Relaxed surfaces of AlNi7Ge2Cu6 (Pmmm)

Miller indices refer to the conventional cell with roughly a = 3.6 Å, b = 5.0 Å, c = 10.1 Å. A slab's termination, or an adsorbate's site, needn't be the most stable one. Unless it was free, the lattice is the bulk crystal's, which may come from another functional.

A (104) slab (4 Al, 24 Cu, 8 Ge and 28 Ni atoms), relaxed in RPBE:
64
Lattice="5.1099 0 0 0 17.9523 0 0 0 20.7389" pbc="T T F"
Ge 2.555 1.323 6.968
Cu 1.281 3.691 7.15
Cu 3.829 3.691 7.15
Cu 0 6.005 7.062
Cu 2.555 6.023 7.128
Cu 1.274 8.294 7.117
Cu 3.836 8.294 7.117
Ni 0 1.441 7.217
Ge 2.555 10.639 7.2
Ni 0 10.563 7.288
Al 0 14.944 7.286
Ni 2.555 14.935 7.347
Ni 1.277 17.164 7.303
Ni 3.833 17.164 7.303
Ni 1.269 12.754 7.382
Ni 3.841 12.754 7.382
Cu 1.252 5.225 9.201
Cu 3.858 5.225 9.201
Ni 0 7.488 9.194
Cu 1.266 0.739 9.322
Cu 3.844 0.739 9.322
Cu 0 2.961 9.265
Cu 2.555 2.979 9.297
Ni 1.277 9.74 9.276
Ni 3.833 9.74 9.276
Ge 2.555 16.35 9.275
Ge 2.555 7.585 9.356
Ni 2.555 11.932 9.375
Al 0 11.963 9.418
Ni 1.266 14.188 9.434
Ni 3.844 14.188 9.434
Ni 0 16.433 9.399
Ni 0 4.461 11.34
Ni 1.266 6.706 11.305
Ni 3.844 6.706 11.305
Al 0 8.931 11.321
Cu 1.266 2.203 11.417
Cu 3.844 2.203 11.417
Ni 2.555 8.963 11.364
Ge 2.555 13.309 11.383
Cu 2.555 17.915 11.442
Ge 2.555 4.545 11.464
Ni 1.277 11.155 11.463
Ni 3.833 11.155 11.463
Ni 0 13.407 11.545
Cu 1.252 15.669 11.538
Cu 3.858 15.669 11.538
Cu 0 17.934 11.474
Ni 1.277 3.73 13.436
Ni 3.833 3.73 13.436
Ni 2.555 5.959 13.392
Ni 1.269 8.14 13.357
Ni 3.841 8.14 13.357
Ni 0 1.501 13.522
Al 0 5.951 13.453
Ni 0 10.331 13.451
Ge 2.555 10.256 13.539
Cu 1.274 12.6 13.622
Cu 3.836 12.6 13.622
Cu 2.555 14.871 13.611
Cu 1.281 17.203 13.589
Cu 3.829 17.203 13.589
Cu 0 14.889 13.677
Ge 2.555 1.619 13.771

A (104) slab with H added as an adsorbate (4 Al, 24 Cu, 8 Ge, 1 H and 28 Ni atoms), relaxed in RPBE with the first 32 atoms held:
65
Lattice="5.1099 0 0 0 17.9523 0 0 0 20.7389" pbc="T T F"
Ge 2.555 1.323 5.718
Cu 0 6.005 5.812
Cu 1.281 3.691 5.9
Cu 3.829 3.691 5.9
Cu 2.555 6.023 5.878
Cu 1.274 8.294 5.867
Cu 3.836 8.294 5.867
Ni 0 1.441 5.967
Ni 0 10.563 6.038
Ge 2.555 10.639 5.95
Al 0 14.944 6.036
Ni 1.269 12.754 6.132
Ni 3.841 12.754 6.132
Ni 2.555 14.935 6.097
Ni 1.277 17.164 6.053
Ni 3.833 17.164 6.053
Ni 0 7.488 7.944
Cu 0 2.961 8.015
Cu 2.555 2.979 8.047
Cu 1.252 5.225 7.951
Cu 3.858 5.225 7.951
Ni 1.277 9.74 8.026
Ni 3.833 9.74 8.026
Ge 2.555 16.35 8.025
Cu 1.266 0.739 8.072
Cu 3.844 0.739 8.072
Ge 2.555 7.585 8.106
Ni 2.555 11.932 8.125
Ni 0 16.433 8.149
Al 0 11.963 8.168
Ni 1.266 14.188 8.184
Ni 3.844 14.188 8.184
Ni 0 4.452 10.104
Ni 1.27 6.696 10.054
Ni 3.84 6.696 10.054
Al 0 8.927 10.066
Ni 2.555 8.96 10.111
Ge 2.555 13.305 10.133
Cu 1.268 2.214 10.18
Cu 3.842 2.214 10.18
Ge 2.555 4.539 10.211
Ni 1.277 11.151 10.212
Ni 3.833 11.151 10.212
Cu 0 17.93 10.215
Cu 2.555 17.913 10.187
Ni 0 13.403 10.295
Cu 1.252 15.663 10.287
Cu 3.858 15.663 10.287
Ni 1.271 8.14 12.095
Ni 3.839 8.14 12.095
Ni 1.287 3.723 12.242
Ni 3.823 3.723 12.242
Ni 2.555 5.944 12.171
Al 0 5.956 12.182
Ni 0 10.326 12.199
Ni 0 1.5 12.264
Ge 2.555 10.257 12.288
Cu 1.277 17.189 12.338
Cu 3.833 17.189 12.338
Cu 1.273 12.593 12.373
Cu 3.837 12.593 12.373
Cu 0 14.879 12.432
Cu 2.555 14.864 12.367
Ge 2.555 1.555 12.491
H 2.555 4.529 13.111

A (104) slab with H added as an adsorbate (4 Al, 24 Cu, 8 Ge, 1 H and 28 Ni atoms), relaxed in RPBE with the first 32 atoms held:
65
Lattice="5.1099 0 0 0 17.9523 0 0 0 20.7389" pbc="T T F"
Ge 2.555 1.323 5.718
Cu 0 6.005 5.812
Cu 1.281 3.691 5.9
Cu 3.829 3.691 5.9
Cu 2.555 6.023 5.878
Cu 1.274 8.294 5.867
Cu 3.836 8.294 5.867
Ni 0 1.441 5.967
Ni 0 10.563 6.038
Ge 2.555 10.639 5.95
Al 0 14.944 6.036
Ni 1.269 12.754 6.132
Ni 3.841 12.754 6.132
Ni 2.555 14.935 6.097
Ni 1.277 17.164 6.053
Ni 3.833 17.164 6.053
Ni 0 7.488 7.944
Cu 0 2.961 8.015
Cu 2.555 2.979 8.047
Cu 1.252 5.225 7.951
Cu 3.858 5.225 7.951
Ni 1.277 9.74 8.026
Ni 3.833 9.74 8.026
Ge 2.555 16.35 8.025
Cu 1.266 0.739 8.072
Cu 3.844 0.739 8.072
Ge 2.555 7.585 8.106
Ni 2.555 11.932 8.125
Ni 0 16.433 8.149
Al 0 11.963 8.168
Ni 1.266 14.188 8.184
Ni 3.844 14.188 8.184
Ni 0 4.456 10.083
Ni 1.265 6.707 10.056
Ni 3.845 6.707 10.056
Al 0 8.929 10.079
Ni 2.555 8.953 10.121
Ge 2.555 13.307 10.13
Cu 1.267 2.197 10.166
Cu 3.843 2.197 10.166
Ge 2.555 4.531 10.203
Ni 1.274 11.152 10.205
Ni 3.836 11.152 10.205
Cu 0 17.93 10.225
Cu 2.555 17.912 10.193
Ni 0 13.408 10.294
Cu 1.252 15.666 10.287
Cu 3.858 15.666 10.287
Ni 2.555 5.953 12.12
Ni 1.277 3.723 12.178
Ni 3.833 3.723 12.178
Al 0 5.935 12.184
Ni 1.263 8.137 12.151
Ni 3.847 8.137 12.151
Ni 0 10.318 12.225
Ni 0 1.495 12.273
Ge 2.555 10.273 12.257
Cu 1.283 17.201 12.342
Cu 3.827 17.201 12.342
Cu 1.269 12.596 12.36
Cu 3.84 12.596 12.36
Cu 0 14.89 12.429
Cu 2.555 14.864 12.36
Ge 2.555 1.61 12.525
H 0 8.802 13.091

A (104) slab with OH added as an adsorbate (4 Al, 24 Cu, 8 Ge, 1 H, 28 Ni and 1 O atoms), relaxed in RPBE with the first 32 atoms held:
66
Lattice="5.1099 0 0 0 17.9523 0 0 0 20.7389" pbc="T T F"
Ge 2.555 1.323 5.718
Cu 0 6.005 5.812
Cu 1.281 3.691 5.9
Cu 3.829 3.691 5.9
Cu 2.555 6.023 5.878
Cu 1.274 8.294 5.867
Cu 3.836 8.294 5.867
Ni 0 1.441 5.967
Ni 0 10.563 6.038
Ge 2.555 10.639 5.95
Al 0 14.944 6.036
Ni 1.269 12.754 6.132
Ni 3.841 12.754 6.132
Ni 2.555 14.935 6.097
Ni 1.277 17.164 6.053
Ni 3.833 17.164 6.053
Ni 0 7.488 7.944
Cu 0 2.961 8.015
Cu 2.555 2.979 8.047
Cu 1.252 5.225 7.951
Cu 3.858 5.225 7.951
Ni 1.277 9.74 8.026
Ni 3.833 9.74 8.026
Ge 2.555 16.35 8.025
Cu 1.266 0.739 8.072
Cu 3.844 0.739 8.072
Ge 2.555 7.585 8.106
Ni 2.555 11.932 8.125
Ni 0 16.433 8.149
Al 0 11.963 8.168
Ni 1.266 14.188 8.184
Ni 3.844 14.188 8.184
Ni 0 4.455 10.087
Ni 1.249 6.705 10.069
Ni 3.861 6.705 10.069
Al 0 8.931 10.079
Ni 2.555 8.959 10.146
Ge 2.555 13.32 10.129
Cu 1.267 2.191 10.164
Cu 3.843 2.191 10.164
Ge 2.555 4.519 10.18
Ni 1.278 11.166 10.196
Ni 3.832 11.166 10.196
Cu 0 17.932 10.226
Cu 2.555 17.909 10.188
Ni 0 13.419 10.291
Cu 1.252 15.672 10.286
Cu 3.858 15.672 10.286
Ni 2.555 5.919 12.063
Ni 1.306 8.202 12.132
Ni 3.804 8.202 12.132
Ni 1.279 3.704 12.176
Ni 3.831 3.704 12.176
Ni 0 10.404 12.174
Ni 0 1.491 12.276
Al 0 5.862 12.263
Ge 2.555 10.333 12.266
Cu 1.283 17.21 12.344
Cu 3.826 17.21 12.344
Cu 1.275 12.64 12.368
Cu 3.835 12.64 12.368
Cu 0 14.914 12.429
Cu 2.555 14.894 12.367
Ge 2.555 1.6 12.532
O 0 7.298 13.499
H 0 7.395 14.464

A (104) slab with OH added as an adsorbate (4 Al, 24 Cu, 8 Ge, 1 H, 28 Ni and 1 O atoms), relaxed in RPBE with the first 32 atoms held:
66
Lattice="5.1099 0 0 0 17.9523 0 0 0 20.7389" pbc="T T F"
Ge 2.555 1.323 5.718
Cu 0 6.005 5.812
Cu 1.281 3.691 5.9
Cu 3.829 3.691 5.9
Cu 2.555 6.023 5.878
Cu 1.274 8.294 5.867
Cu 3.836 8.294 5.867
Ni 0 1.441 5.967
Ni 0 10.563 6.038
Ge 2.555 10.639 5.95
Al 0 14.944 6.036
Ni 1.269 12.754 6.132
Ni 3.841 12.754 6.132
Ni 2.555 14.935 6.097
Ni 1.277 17.164 6.053
Ni 3.833 17.164 6.053
Ni 0 7.488 7.944
Cu 0 2.961 8.015
Cu 2.555 2.979 8.047
Cu 1.252 5.225 7.951
Cu 3.858 5.225 7.951
Ni 1.277 9.74 8.026
Ni 3.833 9.74 8.026
Ge 2.555 16.35 8.025
Cu 1.266 0.739 8.072
Cu 3.844 0.739 8.072
Ge 2.555 7.585 8.106
Ni 2.555 11.932 8.125
Ni 0 16.433 8.149
Al 0 11.963 8.168
Ni 1.266 14.188 8.184
Ni 3.844 14.188 8.184
Cu 3.837 2.182 10.142
Ni 5.081 4.458 10.099
Ni 1.266 6.688 10.074
Ni 3.86 6.699 10.088
Al 5.096 8.933 10.068
Ni 2.575 8.97 10.105
Ge 2.549 13.318 10.131
Cu 1.263 2.198 10.159
Ge 2.537 4.554 10.225
Ni 1.271 11.158 10.206
Ni 3.827 11.171 10.205
Cu 2.549 17.906 10.188
Cu 5.106 17.927 10.22
Ni 5.106 13.411 10.292
Cu 1.246 15.666 10.286
Cu 3.853 15.665 10.286
Ni 3.798 3.656 12.137
Ni 1.24 8.202 12.05
Ni 3.765 8.207 12.145
Ni 1.249 3.686 12.176
Ni 2.498 5.983 12.165
Ni 5.094 10.37 12.192
Ni 5.093 1.479 12.266
Al 0.058 5.896 12.255
Ge 2.534 10.314 12.274
Cu 1.267 17.193 12.345
Cu 3.815 17.194 12.342
Cu 1.261 12.62 12.37
Cu 3.824 12.622 12.37
Cu 2.544 14.879 12.368
Cu 5.099 14.898 12.431
Ge 2.528 1.563 12.516
O 4.017 6.561 13.564
H 4.019 6.489 14.534

A (001) slab (1 Al, 6 Cu, 2 Ge and 7 Ni atoms), relaxed in RPBE with the first 10 atoms held:
16
Lattice="3.6706 0 0 0 5.1099 0 0 0 23.1678" pbc="T T F"
Cu 1.835 1.277 5.878
Cu 1.835 3.833 5.878
Cu 0 0 7.033
Cu 0 2.555 7.057
Cu 1.835 1.261 8.414
Cu 1.835 3.849 8.414
Ni 0 0 9.716
Ge 0 2.555 9.86
Ni 1.835 1.267 11.007
Ni 1.835 3.843 11.007
Al 0 0 12.272
Ni 0 2.555 12.272
Ni 1.835 1.285 13.595
Ni 1.835 3.825 13.595
Ni 0 0 14.714
Ge 0 2.555 14.714

A (001) slab with H added as an adsorbate (2 Al, 12 Cu, 4 Ge, 1 H and 14 Ni atoms), relaxed in RPBE with the first 20 atoms held:
33
Lattice="3.6706 5.1099 0 -3.6706 5.1099 0 0 0 23.1678" pbc="T T F"
Cu -1.835 3.833 5.878
Cu 1.835 3.833 5.878
Cu -1.835 6.387 5.878
Cu 1.835 6.387 5.878
Cu 0 0 7.033
Cu 0 5.11 7.033
Cu 0 2.555 7.057
Cu 0 7.665 7.057
Cu -1.835 3.849 8.414
Cu 1.835 3.849 8.414
Cu -1.835 6.371 8.414
Cu 1.835 6.371 8.414
Ni 0 0 9.716
Ni 0 5.11 9.716
Ge 0 2.555 9.86
Ge 0 7.665 9.86
Ni -1.835 3.843 11.007
Ni 1.835 3.843 11.007
Ni -1.835 6.377 11.007
Ni 1.835 6.377 11.007
Ni 0 2.555 12.279
Al -3.657 5.11 12.26
Al -0.013 5.11 12.26
Ni 0 7.665 12.279
Ni -1.835 3.83 13.604
Ni 1.835 3.82 13.597
Ni -1.835 6.39 13.604
Ni 1.835 6.399 13.597
Ge 0 2.555 14.705
Ni 0.006 5.11 14.709
Ni 3.665 5.11 14.709
Ge 0 7.665 14.705
H 1.835 5.11 14.809

A (001) slab with H added as an adsorbate (2 Al, 12 Cu, 4 Ge, 1 H and 14 Ni atoms), relaxed in RPBE with the first 20 atoms held:
33
Lattice="3.6706 5.1099 0 -3.6706 5.1099 0 0 0 23.1678" pbc="T T F"
Ni 0 0 5.945
Ge 0 2.555 5.946
Ni 0 5.11 5.945
Ge 0 7.665 5.946
Ni -1.835 3.825 7.067
Ni 1.835 3.825 7.067
Ni -1.835 6.394 7.067
Ni 1.835 6.394 7.067
Al 0 0 8.386
Ni 0 2.555 8.386
Al 0 5.11 8.386
Ni 0 7.665 8.386
Ni -1.835 3.843 9.661
Ni 1.835 3.843 9.661
Ni -1.835 6.377 9.661
Ni 1.835 6.377 9.661
Ge 0 2.555 10.808
Ge 0 7.665 10.808
Ni 0 0 10.952
Ni 0 5.11 10.952
Cu -1.835 3.858 12.248
Cu 1.835 3.857 12.236
Cu -1.835 6.362 12.248
Cu 1.835 6.363 12.236
Cu 0 2.555 13.581
Cu 0.015 5.11 13.6
Cu 3.656 5.11 13.6
Cu 0 7.665 13.581
Cu 1.835 3.818 14.755
Cu -1.835 3.861 14.834
Cu -1.835 6.359 14.834
Cu 1.835 6.402 14.755
H -1.835 5.11 15.918

A (001) slab with OH added as an adsorbate (2 Al, 12 Cu, 4 Ge, 1 H, 14 Ni and 1 O atoms), relaxed in RPBE with the first 20 atoms held:
34
Lattice="3.6706 5.1099 0 -3.6706 5.1099 0 0 0 23.1678" pbc="T T F"
Ni 0 0 5.945
Ge 0 2.555 5.946
Ni 0 5.11 5.945
Ge 0 7.665 5.946
Ni -1.835 3.825 7.067
Ni 1.835 3.825 7.067
Ni -1.835 6.394 7.067
Ni 1.835 6.394 7.067
Al 0 0 8.386
Ni 0 2.555 8.386
Al 0 5.11 8.386
Ni 0 7.665 8.386
Ni -1.835 3.843 9.661
Ni 1.835 3.843 9.661
Ni -1.835 6.377 9.661
Ni 1.835 6.377 9.661
Ge 0 2.555 10.808
Ge 0 7.665 10.808
Ni 0 0 10.952
Ni 0 5.11 10.952
Cu 1.838 3.856 12.228
Cu 1.838 6.363 12.228
Cu -1.837 3.853 12.272
Cu -1.837 6.367 12.272
Cu -0.003 2.553 13.584
Cu -3.669 5.11 13.585
Cu 0.002 5.11 13.562
Cu -0.003 7.667 13.584
Cu 1.828 3.844 14.739
Cu 1.828 6.376 14.739
Cu -1.821 3.801 14.874
Cu -1.821 6.419 14.874
O -1.836 5.11 16.358
H -2.705 5.11 16.793

A (001) slab with OH added as an adsorbate (2 Al, 12 Cu, 4 Ge, 1 H, 14 Ni and 1 O atoms), relaxed in RPBE with the first 20 atoms held:
34
Lattice="3.6706 5.1099 0 -3.6706 5.1099 0 0 0 23.1678" pbc="T T F"
Cu -1.835 3.833 5.878
Cu 1.835 3.833 5.878
Cu -1.835 6.387 5.878
Cu 1.835 6.387 5.878
Cu 0 0 7.033
Cu 0 5.11 7.033
Cu 0 2.555 7.057
Cu 0 7.665 7.057
Cu -1.835 3.849 8.414
Cu 1.835 3.849 8.414
Cu -1.835 6.371 8.414
Cu 1.835 6.371 8.414
Ni 0 0 9.716
Ni 0 5.11 9.716
Ge 0 2.555 9.86
Ge 0 7.665 9.86
Ni -1.835 3.843 11.007
Ni 1.835 3.843 11.007
Ni -1.835 6.377 11.007
Ni 1.835 6.377 11.007
Ni -0.003 2.554 12.267
Al 0.034 5.108 12.321
Al 3.636 5.108 12.321
Ni 0.003 7.664 12.267
Ni -1.835 3.796 13.496
Ni -1.835 6.419 13.481
Ni 1.835 3.86 13.68
Ni 1.835 6.357 13.69
Ge 0.014 2.546 14.676
Ge -0.013 7.656 14.675
Ni -3.468 5.107 14.882
Ni -0.203 5.107 14.882
O -1.835 5.119 16.063
H -1.835 4.259 16.519

A (001) slab with OH added as an adsorbate (2 Al, 12 Cu, 4 Ge, 1 H, 14 Ni and 1 O atoms), relaxed in RPBE with the first 20 atoms held:
34
Lattice="3.6706 5.1099 0 -3.6706 5.1099 0 0 0 23.1678" pbc="T T F"
Cu -1.835 3.833 5.878
Cu 1.835 3.833 5.878
Cu -1.835 6.387 5.878
Cu 1.835 6.387 5.878
Cu 0 0 7.033
Cu 0 5.11 7.033
Cu 0 2.555 7.057
Cu 0 7.665 7.057
Cu -1.835 3.849 8.414
Cu 1.835 3.849 8.414
Cu -1.835 6.371 8.414
Cu 1.835 6.371 8.414
Ni 0 0 9.716
Ni 0 5.11 9.716
Ge 0 2.555 9.86
Ge 0 7.665 9.86
Ni -1.835 3.843 11.007
Ni 1.835 3.843 11.007
Ni -1.835 6.377 11.007
Ni 1.835 6.377 11.007
Ni 0.001 2.555 12.273
Al 0.001 5.125 12.271
Ni -0.001 7.665 12.273
Al 0.001 10.205 12.271
Ni -1.787 3.808 13.604
Ni 1.787 3.809 13.606
Ni -1.883 6.411 13.606
Ni 1.884 6.412 13.604
Ni 0 5.182 14.684
Ge 0.005 7.665 14.702
Ni 0 10.147 14.684
Ge -0.007 2.555 14.835
O -0.089 2.555 16.688
H 0.81 2.555 17.06

A (120) slab (4 Al, 24 Cu, 8 Ge and 28 Ni atoms), relaxed in RPBE:
64
Lattice="8.9446 0 0 0 10.3301 0 0 0 20.4581" pbc="T T F"
Ge 1.522 2.424 7.031
Cu 8.181 3.862 6.979
Cu 5.927 5.165 7.006
Cu 8.181 6.468 6.979
Ge 1.522 7.906 7.031
Ni 1.497 0 7.149
Al 5.944 0 7.058
Ni 8.203 1.29 7.133
Cu 3.717 3.849 7.09
Cu 1.478 5.165 7.067
Cu 3.717 6.481 7.09
Ni 8.203 9.04 7.133
Ni 3.732 1.273 7.163
Ni 5.986 2.553 7.222
Ni 5.986 7.777 7.222
Ni 3.732 9.058 7.163
Cu 7.401 5.165 9.104
Al 2.927 0 9.198
Ni 7.397 0 9.16
Ni 0.706 1.278 9.184
Ni 5.152 1.269 9.2
Ge 7.416 2.438 9.192
Ni 2.928 2.558 9.202
Cu 0.701 3.861 9.168
Cu 5.133 3.895 9.185
Cu 2.912 5.165 9.197
Cu 5.133 6.435 9.185
Cu 0.701 6.469 9.168
Ni 2.928 7.772 9.202
Ge 7.416 7.892 9.192
Ni 0.706 9.052 9.184
Ni 5.152 9.061 9.2
Ni 4.374 0 11.298
Al 8.844 0 11.26
Ni 2.119 1.278 11.274
Ni 6.618 1.269 11.258
Ge 4.354 2.438 11.266
Ni 8.842 2.558 11.256
Cu 2.125 3.861 11.29
Cu 6.637 3.895 11.273
Cu 8.859 5.165 11.261
Cu 6.637 6.435 11.273
Cu 2.125 6.469 11.29
Ni 8.842 7.772 11.256
Ge 4.354 7.892 11.266
Ni 2.119 9.052 11.274
Ni 6.618 9.061 11.258
Cu 4.369 5.165 11.354
Ni 5.784 2.553 13.236
Ni 5.784 7.777 13.236
Ni 1.329 0 13.309
Ni 3.567 1.29 13.325
Ni 8.038 1.273 13.295
Ni 3.567 9.04 13.325
Ni 8.038 9.058 13.295
Al 5.826 0 13.4
Ge 1.304 2.424 13.427
Cu 8.053 3.849 13.368
Cu 1.347 5.165 13.391
Cu 8.053 6.481 13.368
Ge 1.304 7.906 13.427
Cu 3.589 3.862 13.479
Cu 5.843 5.165 13.452
Cu 3.589 6.468 13.479

A (120) slab with H added as an adsorbate (4 Al, 24 Cu, 8 Ge, 1 H and 28 Ni atoms), relaxed in RPBE with the first 32 atoms held:
65
Lattice="8.9446 0 0 0 10.3301 0 0 0 20.4581" pbc="T T F"
Cu 8.181 3.862 5.729
Cu 8.181 6.468 5.729
Al 5.944 0 5.808
Ge 1.522 2.424 5.781
Cu 3.717 3.849 5.84
Cu 1.478 5.165 5.817
Cu 5.927 5.165 5.756
Cu 3.717 6.481 5.84
Ge 1.522 7.906 5.781
Ni 1.497 0 5.899
Ni 3.732 1.273 5.913
Ni 8.203 1.29 5.883
Ni 8.203 9.04 5.883
Ni 3.732 9.058 5.913
Ni 5.986 2.553 5.972
Ni 5.986 7.777 5.972
Al 2.927 0 7.948
Ni 7.397 0 7.91
Ni 0.706 1.278 7.934
Ge 7.416 2.438 7.942
Cu 0.701 3.861 7.918
Cu 5.133 3.895 7.935
Cu 2.912 5.165 7.947
Cu 7.401 5.165 7.854
Cu 5.133 6.435 7.935
Cu 0.701 6.469 7.918
Ge 7.416 7.892 7.942
Ni 0.706 9.052 7.934
Ni 5.152 1.269 7.95
Ni 2.928 2.558 7.952
Ni 2.928 7.772 7.952
Ni 5.152 9.061 7.95
Ni 4.376 0 10.042
Al 8.845 0 10.02
Ni 2.116 1.271 10.031
Ni 6.624 1.27 10.009
Ge 4.356 2.435 10.012
Ni 8.844 2.557 10.012
Cu 2.133 3.864 10.028
Cu 6.643 3.896 10.019
Cu 8.865 5.165 10.005
Cu 6.643 6.434 10.019
Cu 2.133 6.466 10.028
Ni 8.844 7.773 10.012
Ge 4.356 7.895 10.012
Ni 2.116 9.059 10.031
Ni 6.624 9.06 10.009
Cu 4.379 5.165 10.102
Ni 5.796 2.555 11.978
Ni 5.796 7.775 11.978
Ni 1.316 0 12.126
Al 5.835 0 12.133
Ni 3.578 1.285 12.071
Ni 8.058 1.271 12.084
Ge 1.336 2.448 12.147
Cu 8.062 3.85 12.11
Cu 1.359 5.165 12.133
Cu 8.062 6.48 12.11
Ge 1.336 7.882 12.147
Ni 3.578 9.045 12.071
Ni 8.058 9.059 12.084
Cu 3.607 3.864 12.225
Cu 5.854 5.165 12.204
Cu 3.607 6.466 12.225
H 8.75 0 12.998

A (120) slab with H added as an adsorbate (4 Al, 24 Cu, 8 Ge, 1 H and 28 Ni atoms), relaxed in RPBE with the first 32 atoms held:
65
Lattice="8.9446 0 0 0 10.3301 0 0 0 20.4581" pbc="T T F"
Cu 8.181 3.862 5.729
Cu 8.181 6.468 5.729
Al 5.944 0 5.808
Ge 1.522 2.424 5.781
Cu 3.717 3.849 5.84
Cu 1.478 5.165 5.817
Cu 5.927 5.165 5.756
Cu 3.717 6.481 5.84
Ge 1.522 7.906 5.781
Ni 1.497 0 5.899
Ni 3.732 1.273 5.913
Ni 8.203 1.29 5.883
Ni 8.203 9.04 5.883
Ni 3.732 9.058 5.913
Ni 5.986 2.553 5.972
Ni 5.986 7.777 5.972
Al 2.927 0 7.948
Ni 7.397 0 7.91
Ni 0.706 1.278 7.934
Ge 7.416 2.438 7.942
Cu 0.701 3.861 7.918
Cu 5.133 3.895 7.935
Cu 2.912 5.165 7.947
Cu 7.401 5.165 7.854
Cu 5.133 6.435 7.935
Cu 0.701 6.469 7.918
Ge 7.416 7.892 7.942
Ni 0.706 9.052 7.934
Ni 5.152 1.269 7.95
Ni 2.928 2.558 7.952
Ni 2.928 7.772 7.952
Ni 5.152 9.061 7.95
Al 8.85 -0.001 10.003
Ni 2.123 1.277 10.023
Ni 6.621 1.267 10.006
Ge 4.357 2.435 10.011
Ni 8.846 2.56 10.004
Cu 2.125 3.861 10.036
Cu 6.639 3.896 10.02
Cu 8.859 5.167 10.005
Cu 6.625 6.441 10.04
Ni 8.841 7.767 9.998
Ge 4.362 7.898 10.003
Ni 2.132 9.048 10.034
Ni 6.617 9.054 10.01
Cu 4.369 5.169 10.114
Cu 2.138 6.471 10.053
Ni 4.372 10.324 10.052
Ni 8.045 1.266 12.039
Ni 5.789 2.546 11.982
Ni 5.769 7.785 12.024
Ni 8.045 9.061 12.031
Al 5.829 0.004 12.135
Ni 3.568 1.284 12.07
Cu 8.067 3.847 12.113
Cu 1.354 5.166 12.138
Cu 8.049 6.476 12.114
Ni 3.566 9.004 12.119
Ni 1.341 10.329 12.054
Ge 1.305 2.421 12.176
Cu 3.586 3.851 12.223
Cu 5.86 5.129 12.205
Ge 1.28 7.903 12.158
Cu 3.594 6.438 12.276
H 4.437 7.864 13.049

A (120) slab with OH added as an adsorbate (4 Al, 24 Cu, 8 Ge, 1 H, 28 Ni and 1 O atoms), relaxed in RPBE with the first 32 atoms held:
66
Lattice="8.9446 0 0 0 10.3301 0 0 0 20.4581" pbc="T T F"
Cu 8.181 3.862 5.729
Cu 8.181 6.468 5.729
Al 5.944 0 5.808
Ge 1.522 2.424 5.781
Cu 3.717 3.849 5.84
Cu 1.478 5.165 5.817
Cu 5.927 5.165 5.756
Cu 3.717 6.481 5.84
Ge 1.522 7.906 5.781
Ni 1.497 0 5.899
Ni 3.732 1.273 5.913
Ni 8.203 1.29 5.883
Ni 8.203 9.04 5.883
Ni 3.732 9.058 5.913
Ni 5.986 2.553 5.972
Ni 5.986 7.777 5.972
Al 2.927 0 7.948
Ni 7.397 0 7.91
Ni 0.706 1.278 7.934
Ge 7.416 2.438 7.942
Cu 0.701 3.861 7.918
Cu 5.133 3.895 7.935
Cu 2.912 5.165 7.947
Cu 7.401 5.165 7.854
Cu 5.133 6.435 7.935
Cu 0.701 6.469 7.918
Ge 7.416 7.892 7.942
Ni 0.706 9.052 7.934
Ni 5.152 1.269 7.95
Ni 2.928 2.558 7.952
Ni 2.928 7.772 7.952
Ni 5.152 9.061 7.95
Al 8.843 0.003 9.994
Ni 6.607 1.252 10.019
Ge 4.337 2.411 10.018
Ni 8.845 2.565 9.992
Cu 2.123 3.87 10.034
Cu 6.654 3.912 9.988
Cu 8.865 5.173 10.007
Cu 6.644 6.442 10.009
Cu 2.128 6.472 10.04
Ni 8.845 7.772 10.003
Ge 4.348 7.886 9.996
Ni 2.107 9.066 9.999
Ni 6.618 9.062 10.009
Ni 2.145 1.291 10.065
Cu 4.378 5.158 10.097
Ni 4.392 10.321 10.109
Ni 5.792 2.653 11.902
Ni 8.048 1.274 12.018
Ni 5.765 7.784 11.96
Ni 3.487 8.947 12.029
Ni 8.021 9.063 12.041
Ni 1.3 10.307 12.042
Cu 8.047 3.862 12.11
Cu 1.333 5.167 12.142
Cu 8.043 6.484 12.122
Ni 3.5 1.282 12.165
Ge 1.282 2.425 12.171
Cu 3.571 3.881 12.199
Cu 5.845 5.197 12.194
Cu 3.585 6.437 12.23
Ge 1.263 7.884 12.171
Al 5.864 10.323 12.269
O 4.807 0.668 13.645
H 5.134 1.333 14.275

A (120) slab with OH added as an adsorbate (4 Al, 24 Cu, 8 Ge, 1 H, 28 Ni and 1 O atoms), relaxed in RPBE with the first 32 atoms held:
66
Lattice="8.9446 0 0 0 10.3301 0 0 0 20.4581" pbc="T T F"
Cu 8.181 3.862 5.729
Cu 8.181 6.468 5.729
Al 5.944 0 5.808
Ge 1.522 2.424 5.781
Cu 3.717 3.849 5.84
Cu 1.478 5.165 5.817
Cu 5.927 5.165 5.756
Cu 3.717 6.481 5.84
Ge 1.522 7.906 5.781
Ni 1.497 0 5.899
Ni 3.732 1.273 5.913
Ni 8.203 1.29 5.883
Ni 8.203 9.04 5.883
Ni 3.732 9.058 5.913
Ni 5.986 2.553 5.972
Ni 5.986 7.777 5.972
Al 2.927 0 7.948
Ni 7.397 0 7.91
Ni 0.706 1.278 7.934
Ge 7.416 2.438 7.942
Cu 0.701 3.861 7.918
Cu 5.133 3.895 7.935
Cu 2.912 5.165 7.947
Cu 7.401 5.165 7.854
Cu 5.133 6.435 7.935
Cu 0.701 6.469 7.918
Ge 7.416 7.892 7.942
Ni 0.706 9.052 7.934
Ni 5.152 1.269 7.95
Ni 2.928 2.558 7.952
Ni 2.928 7.772 7.952
Ni 5.152 9.061 7.95
Ni 4.381 0 10.044
Al 8.843 0 10.026
Ni 2.124 1.279 10.014
Ni 6.624 1.255 10.034
Ge 4.36 2.439 9.997
Ni 8.849 2.541 10.031
Cu 2.137 3.864 10.032
Cu 6.658 3.898 10.004
Cu 8.875 5.165 10.002
Cu 6.658 6.432 10.004
Cu 2.138 6.467 10.032
Ni 8.849 7.789 10.031
Ge 4.36 7.892 9.997
Ni 2.124 9.051 10.014
Ni 6.624 9.075 10.034
Cu 4.384 5.165 10.102
Ni 5.771 2.598 11.945
Ni 5.772 7.732 11.946
Ni 1.399 0 12.046
Ni 3.589 1.3 12.061
Ni 8.124 1.345 12.076
Cu 8.058 3.875 12.112
Cu 1.355 5.165 12.137
Cu 8.059 6.455 12.112
Ni 3.589 9.03 12.061
Ni 8.124 8.985 12.076
Al 5.765 0 12.216
Ge 1.359 2.451 12.165
Cu 3.593 3.871 12.237
Cu 5.845 5.165 12.203
Cu 3.593 6.46 12.237
Ge 1.359 7.879 12.165
O 7.207 0 13.422
H 7.282 0 14.39
